Relaxed structures from a DFT study of Co(CH2CHCH2)(CO)2 adsorbed on Si-terminated CoSi2(111)

They can include metastable forms and reference structures, such as a clean host or a free molecule. Learned potentials proposed many of the starting structures, and made any amorphous part.

A slab (C5Co37H5O2Si72), relaxed in rev-vdW-DF2 with the first 54 atoms held:
121
Lattice="11.3475 0 0 -5.6737 9.8272 0 0 0 27.5" pbc="T T F"
Si 0 2.184 6
Si 3.783 2.184 6
Si 7.565 2.184 6
Si -1.891 5.46 6
Si 1.891 5.46 6
Si 5.674 5.46 6
Si -3.782 8.735 6
Si 0 8.735 6
Si 3.783 8.735 6
Co 1.891 1.092 6.772
Co 5.674 1.092 6.772
Co 9.456 1.092 6.772
Co 0 4.368 6.772
Co 3.783 4.368 6.772
Co 7.565 4.368 6.772
Co -1.891 7.643 6.772
Co 1.891 7.643 6.772
Co 5.674 7.643 6.772
Si 0 0 7.544
Si 3.783 0 7.544
Si 7.565 0 7.544
Si -1.891 3.276 7.544
Si 1.891 3.276 7.544
Si 5.674 3.276 7.544
Si -3.783 6.552 7.544
Si 0 6.552 7.544
Si 3.783 6.552 7.544
Si 1.891 1.092 9.088
Si 5.674 1.092 9.088
Si 9.456 1.092 9.088
Si 0 4.368 9.088
Si 3.783 4.368 9.088
Si 7.565 4.368 9.088
Si -1.891 7.643 9.088
Si 1.891 7.643 9.088
Si 5.674 7.643 9.088
Co 0 0 9.861
Co 3.783 0 9.861
Co 7.565 0 9.861
Co -1.891 3.276 9.861
Co 1.891 3.276 9.861
Co 5.674 3.276 9.861
Co -3.783 6.552 9.861
Co 0 6.552 9.861
Co 3.783 6.552 9.861
Si 0 2.184 10.633
Si 3.783 2.184 10.633
Si 7.565 2.184 10.633
Si -1.891 5.46 10.633
Si 1.891 5.46 10.633
Si 5.674 5.46 10.633
Si -3.782 8.735 10.633
Si 0 8.735 10.633
Si 3.783 8.735 10.633
Si -1.865 3.265 12.185
Si 1.942 3.267 12.188
Si 5.694 3.266 12.191
Si -3.75 6.531 12.198
Si 0.018 6.528 12.199
Si 3.832 6.517 12.196
Si -5.643 9.809 12.18
Si -1.859 9.81 12.19
Si 1.914 9.826 12.189
Co 0.047 2.183 12.906
Co 3.817 2.163 12.941
Co 7.571 2.201 12.947
Co 1.924 5.451 12.935
Co -3.755 8.721 12.932
Co 0.028 8.723 12.944
Co 3.806 8.703 12.916
Co -1.882 5.432 12.977
Co 5.726 5.433 12.973
Si 9.482 1.086 13.623
Si 1.914 1.078 13.7
Si 5.702 1.079 13.733
Si 0.028 4.354 13.708
Si 3.806 4.354 13.712
Si -1.87 7.632 13.717
Si 1.916 7.634 13.713
Si 5.696 7.635 13.702
Si 7.588 4.356 13.813
Si 0.068 2.154 15.203
Si 1.9 5.459 15.249
Si -3.756 8.732 15.244
Si 3.798 8.762 15.228
Si 3.798 2.139 15.25
Si 7.573 2.188 15.258
Si -1.874 5.426 15.302
Si 5.724 5.443 15.293
Si 0.017 8.721 15.265
Co 9.472 1.154 15.853
Co 1.903 1.058 16.014
Co 0.016 4.335 16.012
Co 3.791 4.362 16.008
Co -1.865 7.622 16.019
Co 1.915 7.662 16.021
Co 5.674 7.66 16
Co 5.734 1.051 16.055
Co 7.588 4.34 16.222
Si 5.586 3.219 16.662
Si 1.905 3.256 16.676
Si 0.042 6.527 16.679
Si -3.793 6.639 16.668
Si 3.783 6.554 16.661
Si -1.877 9.826 16.714
Si 7.734 0.022 16.814
Si 11.268 0.032 16.768
Si -1.751 3.173 16.837
H 7.529 4.416 18.19
C 8.438 3.758 18.319
Co 9.63 0.932 18.373
H 7.128 2.019 18.551
C 8.064 2.451 18.921
H -2.213 4.364 18.923
C -0.246 1.63 19.049
C 3.773 9.17 19.125
O 0.664 2.033 19.642
O 3.714 8.182 19.724
C 8.642 1.886 20.047
H 8.113 1.094 20.578
H 9.367 2.446 20.641

A slab (C5Co37H5O2Si72), relaxed in rev-vdW-DF2 with the first 54 atoms held:
121
Lattice="11.3475 0 0 -5.6737 9.8272 0 0 0 27.5" pbc="T T F"
Si 0 2.184 6
Si 3.783 2.184 6
Si 7.565 2.184 6
Si -1.891 5.46 6
Si 1.891 5.46 6
Si 5.674 5.46 6
Si -3.782 8.735 6
Si 0 8.735 6
Si 3.783 8.735 6
Co 1.891 1.092 6.772
Co 5.674 1.092 6.772
Co 9.456 1.092 6.772
Co 0 4.368 6.772
Co 3.783 4.368 6.772
Co 7.565 4.368 6.772
Co -1.891 7.643 6.772
Co 1.891 7.643 6.772
Co 5.674 7.643 6.772
Si 0 0 7.544
Si 3.783 0 7.544
Si 7.565 0 7.544
Si -1.891 3.276 7.544
Si 1.891 3.276 7.544
Si 5.674 3.276 7.544
Si -3.783 6.552 7.544
Si 0 6.552 7.544
Si 3.783 6.552 7.544
Si 1.891 1.092 9.088
Si 5.674 1.092 9.088
Si 9.456 1.092 9.088
Si 0 4.368 9.088
Si 3.783 4.368 9.088
Si 7.565 4.368 9.088
Si -1.891 7.643 9.088
Si 1.891 7.643 9.088
Si 5.674 7.643 9.088
Co 0 0 9.861
Co 3.783 0 9.861
Co 7.565 0 9.861
Co -1.891 3.276 9.861
Co 1.891 3.276 9.861
Co 5.674 3.276 9.861
Co -3.783 6.552 9.861
Co 0 6.552 9.861
Co 3.783 6.552 9.861
Si 0 2.184 10.633
Si 3.783 2.184 10.633
Si 7.565 2.184 10.633
Si -1.891 5.46 10.633
Si 1.891 5.46 10.633
Si 5.674 5.46 10.633
Si -3.782 8.735 10.633
Si 0 8.735 10.633
Si 3.783 8.735 10.633
Si -1.862 3.255 12.186
Si 1.918 3.271 12.192
Si 5.701 3.258 12.186
Si -3.754 6.533 12.192
Si 0.037 6.526 12.193
Si 3.813 6.534 12.195
Si -5.647 9.805 12.194
Si -1.86 9.813 12.181
Si 1.918 9.804 12.186
Co 0.024 2.169 12.929
Co 3.799 2.183 12.937
Co 7.596 2.167 12.926
Co -1.863 5.437 12.93
Co 0.031 8.704 12.937
Co 5.699 5.443 12.955
Co 1.925 5.454 12.962
Co -3.76 8.719 12.954
Co 3.805 8.716 12.955
Si 1.914 1.085 13.685
Si 5.685 1.072 13.669
Si 9.474 1.082 13.693
Si 7.587 4.346 13.689
Si 0.027 4.355 13.698
Si 3.808 4.355 13.727
Si -1.867 7.627 13.673
Si 1.911 7.641 13.742
Si 5.694 7.631 13.713
Si 7.555 2.139 15.233
Si 0.005 2.174 15.238
Si -1.868 5.422 15.234
Si 3.799 2.188 15.268
Si 1.942 5.473 15.284
Si 5.701 5.452 15.275
Si -3.745 8.733 15.284
Si 0.026 8.724 15.271
Si 3.809 8.723 15.277
Co 5.626 1.048 15.932
Co -1.858 7.6 15.944
Co 1.896 1.107 15.969
Co 9.454 1.073 15.988
Co 7.575 4.332 15.982
Co 0.037 4.357 15.998
Co 3.843 4.359 16.044
Co 5.705 7.637 16.018
Co 1.924 7.691 16.072
Si -1.864 3.268 16.63
Si -3.748 6.514 16.633
Si 0.026 6.533 16.648
Si 0.01 0.022 16.653
Si 1.914 3.275 16.673
Si 3.796 6.547 16.707
Si 5.741 3.162 16.774
Si -1.929 9.811 16.756
Si 7.501 0.124 16.854
Co 6.128 1.461 18.437
H 0.039 8.577 18.529
C -1.946 9.496 18.671
H -2.505 8.566 18.872
C -0.504 9.387 19.031
C 7.662 1.982 19.133
H 3.222 0.506 19.175
C 4.948 2.55 19.163
O 8.597 2.341 19.712
O 4.241 3.225 19.787
C 5.802 0.159 20.114
H 1.098 9.607 20.439
H 5.231 0.704 20.868

A slab (C5Co37H5O2Si72), relaxed in rev-vdW-DF2 with the first 54 atoms held:
121
Lattice="11.3475 0 0 -5.6737 9.8272 0 0 0 27.5" pbc="T T F"
Si 0 2.184 6
Si 3.783 2.184 6
Si 7.565 2.184 6
Si -1.891 5.46 6
Si 1.891 5.46 6
Si 5.674 5.46 6
Si -3.782 8.735 6
Si 0 8.735 6
Si 3.783 8.735 6
Co 1.891 1.092 6.772
Co 5.674 1.092 6.772
Co 9.456 1.092 6.772
Co 0 4.368 6.772
Co 3.783 4.368 6.772
Co 7.565 4.368 6.772
Co -1.891 7.643 6.772
Co 1.891 7.643 6.772
Co 5.674 7.643 6.772
Si 0 0 7.544
Si 3.783 0 7.544
Si 7.565 0 7.544
Si -1.891 3.276 7.544
Si 1.891 3.276 7.544
Si 5.674 3.276 7.544
Si -3.783 6.552 7.544
Si 0 6.552 7.544
Si 3.783 6.552 7.544
Si 1.891 1.092 9.088
Si 5.674 1.092 9.088
Si 9.456 1.092 9.088
Si 0 4.368 9.088
Si 3.783 4.368 9.088
Si 7.565 4.368 9.088
Si -1.891 7.643 9.088
Si 1.891 7.643 9.088
Si 5.674 7.643 9.088
Co 0 0 9.861
Co 3.783 0 9.861
Co 7.565 0 9.861
Co -1.891 3.276 9.861
Co 1.891 3.276 9.861
Co 5.674 3.276 9.861
Co -3.783 6.552 9.861
Co 0 6.552 9.861
Co 3.783 6.552 9.861
Si 0 2.184 10.633
Si 3.783 2.184 10.633
Si 7.565 2.184 10.633
Si -1.891 5.46 10.633
Si 1.891 5.46 10.633
Si 5.674 5.46 10.633
Si -3.782 8.735 10.633
Si 0 8.735 10.633
Si 3.783 8.735 10.633
Si -1.876 3.26 12.192
Si 1.939 3.251 12.188
Si 5.705 3.258 12.188
Si -3.756 6.534 12.187
Si 3.803 6.533 12.186
Si 0.01 6.56 12.195
Si -5.65 9.816 12.185
Si -1.864 9.812 12.188
Si 1.902 9.819 12.181
Co 0.035 2.181 12.918
Co -1.875 5.445 12.941
Co 1.899 5.443 12.917
Co 5.699 5.448 12.94
Co -3.764 8.72 12.933
Co 3.8 8.719 12.932
Co 3.832 2.159 12.968
Co 7.58 2.172 12.959
Co 0.015 8.748 12.99
Si 1.918 1.079 13.683
Si 9.477 1.081 13.655
Si 0.009 4.359 13.702
Si 3.797 4.36 13.664
Si 7.578 4.355 13.728
Si -1.878 7.637 13.707
Si 1.906 7.634 13.672
Si 5.685 7.636 13.693
Si 5.706 1.088 13.798
Si 0.042 2.183 15.222
Si 1.875 5.438 15.22
Si 5.687 5.47 15.241
Si -3.801 8.706 15.232
Si 3.823 2.151 15.287
Si 7.583 2.158 15.289
Si -1.892 5.449 15.253
Si 3.786 8.719 15.251
Si 0.006 8.763 15.332
Co 9.509 1.09 15.914
Co 3.759 4.365 15.939
Co 1.881 7.605 15.944
Co 1.918 1.073 15.973
Co 7.574 4.348 16.05
Co -0.002 4.356 16.017
Co -1.898 7.635 16.004
Co 5.671 7.631 16.01
Co 5.729 1.096 16.237
Si 0.023 0.003 16.642
Si 3.769 6.531 16.633
Si -1.877 3.254 16.654
Si 1.892 3.26 16.654
Si 5.619 3.42 16.676
Si -0.007 6.538 16.66
Si 7.565 6.548 16.689
Si -1.97 9.76 16.733
Si 2.011 9.76 16.773
C 5.191 1.005 18.015
O 4.209 0.35 18.496
Co 6.288 2.318 18.474
C 2.275 9.638 18.684
H 3.226 9.097 18.836
H 8.872 1.776 18.965
H 1.454 9.038 19.111
C 7.996 1.184 19.257
C 5.255 3.369 19.409
O 4.54 3.994 20.07
C 7.202 1.678 20.278
H 6.471 1.039 20.78
H 7.51 2.571 20.824

A slab (C5Co37H5O2Si72), relaxed in rev-vdW-DF2 with the first 54 atoms held:
121
Lattice="11.3475 0 0 -5.6737 9.8272 0 0 0 27.5" pbc="T T F"
Si 0 2.184 6
Si 3.783 2.184 6
Si 7.565 2.184 6
Si -1.891 5.46 6
Si 1.891 5.46 6
Si 5.674 5.46 6
Si -3.782 8.735 6
Si 0 8.735 6
Si 3.783 8.735 6
Co 1.891 1.092 6.772
Co 5.674 1.092 6.772
Co 9.456 1.092 6.772
Co 0 4.368 6.772
Co 3.783 4.368 6.772
Co 7.565 4.368 6.772
Co -1.891 7.643 6.772
Co 1.891 7.643 6.772
Co 5.674 7.643 6.772
Si 0 0 7.544
Si 3.783 0 7.544
Si 7.565 0 7.544
Si -1.891 3.276 7.544
Si 1.891 3.276 7.544
Si 5.674 3.276 7.544
Si -3.783 6.552 7.544
Si 0 6.552 7.544
Si 3.783 6.552 7.544
Si 1.891 1.092 9.088
Si 5.674 1.092 9.088
Si 9.456 1.092 9.088
Si 0 4.368 9.088
Si 3.783 4.368 9.088
Si 7.565 4.368 9.088
Si -1.891 7.643 9.088
Si 1.891 7.643 9.088
Si 5.674 7.643 9.088
Co 0 0 9.861
Co 3.783 0 9.861
Co 7.565 0 9.861
Co -1.891 3.276 9.861
Co 1.891 3.276 9.861
Co 5.674 3.276 9.861
Co -3.783 6.552 9.861
Co 0 6.552 9.861
Co 3.783 6.552 9.861
Si 0 2.184 10.633
Si 3.783 2.184 10.633
Si 7.565 2.184 10.633
Si -1.891 5.46 10.633
Si 1.891 5.46 10.633
Si 5.674 5.46 10.633
Si -3.782 8.735 10.633
Si 0 8.735 10.633
Si 3.783 8.735 10.633
Si 0.02 0.009 12.191
Si -1.874 3.269 12.18
Si 1.901 3.264 12.177
Si 5.688 3.26 12.185
Si -3.733 6.531 12.196
Si 0.027 6.54 12.179
Si 3.789 6.521 12.197
Si -1.88 9.819 12.183
Si 1.918 9.817 12.185
Co 3.786 2.174 12.94
Co 7.581 2.177 12.933
Co 5.711 5.445 12.919
Co -3.769 8.725 12.93
Co 0.018 8.733 12.919
Co 3.808 8.716 12.93
Co 0.008 2.205 12.971
Co -1.836 5.437 12.975
Co 1.886 5.431 12.99
Si 1.897 1.085 13.709
Si 5.679 1.092 13.692
Si 9.463 1.076 13.694
Si 3.805 4.36 13.68
Si 7.593 4.358 13.719
Si -1.877 7.643 13.689
Si 1.904 7.638 13.69
Si 5.693 7.628 13.701
Si 0.024 4.363 13.808
Si 7.564 2.162 15.234
Si 5.722 5.448 15.221
Si -3.782 8.745 15.239
Si 3.788 8.718 15.237
Si 0.002 8.769 15.204
Si -0.005 2.223 15.251
Si 3.76 2.176 15.257
Si 1.881 5.413 15.324
Si -1.852 5.452 15.279
Co 1.828 1.123 16.009
Co 5.664 1.102 15.998
Co 9.468 1.085 15.985
Co 3.832 4.38 15.952
Co 7.601 4.362 16.038
Co -1.89 7.643 15.986
Co 1.89 7.63 15.982
Co 5.686 7.609 16.019
Co 0.02 4.331 16.421
Si 3.776 0.001 16.641
Si 3.788 6.547 16.649
Si 1.869 9.809 16.637
Si 9.376 3.23 16.708
Si 5.696 3.281 16.665
Si -3.774 6.551 16.679
Si 0.002 6.693 16.669
Si 5.664 9.711 16.706
Si 2.06 3.255 16.897
Co -0.135 1.879 17.745
C -0.149 4.781 18.11
C 9.811 1.774 18.78
C 2.382 3.122 18.794
H 1.892 0.394 18.896
H 3.332 2.58 18.936
H 2.485 4.132 19.216
O -0.285 5.045 19.24
C 1.07 1.002 19.279
C 1.201 2.389 19.35
O 9.004 1.612 19.599
H 0.382 0.482 19.948
H 0.558 2.94 20.04
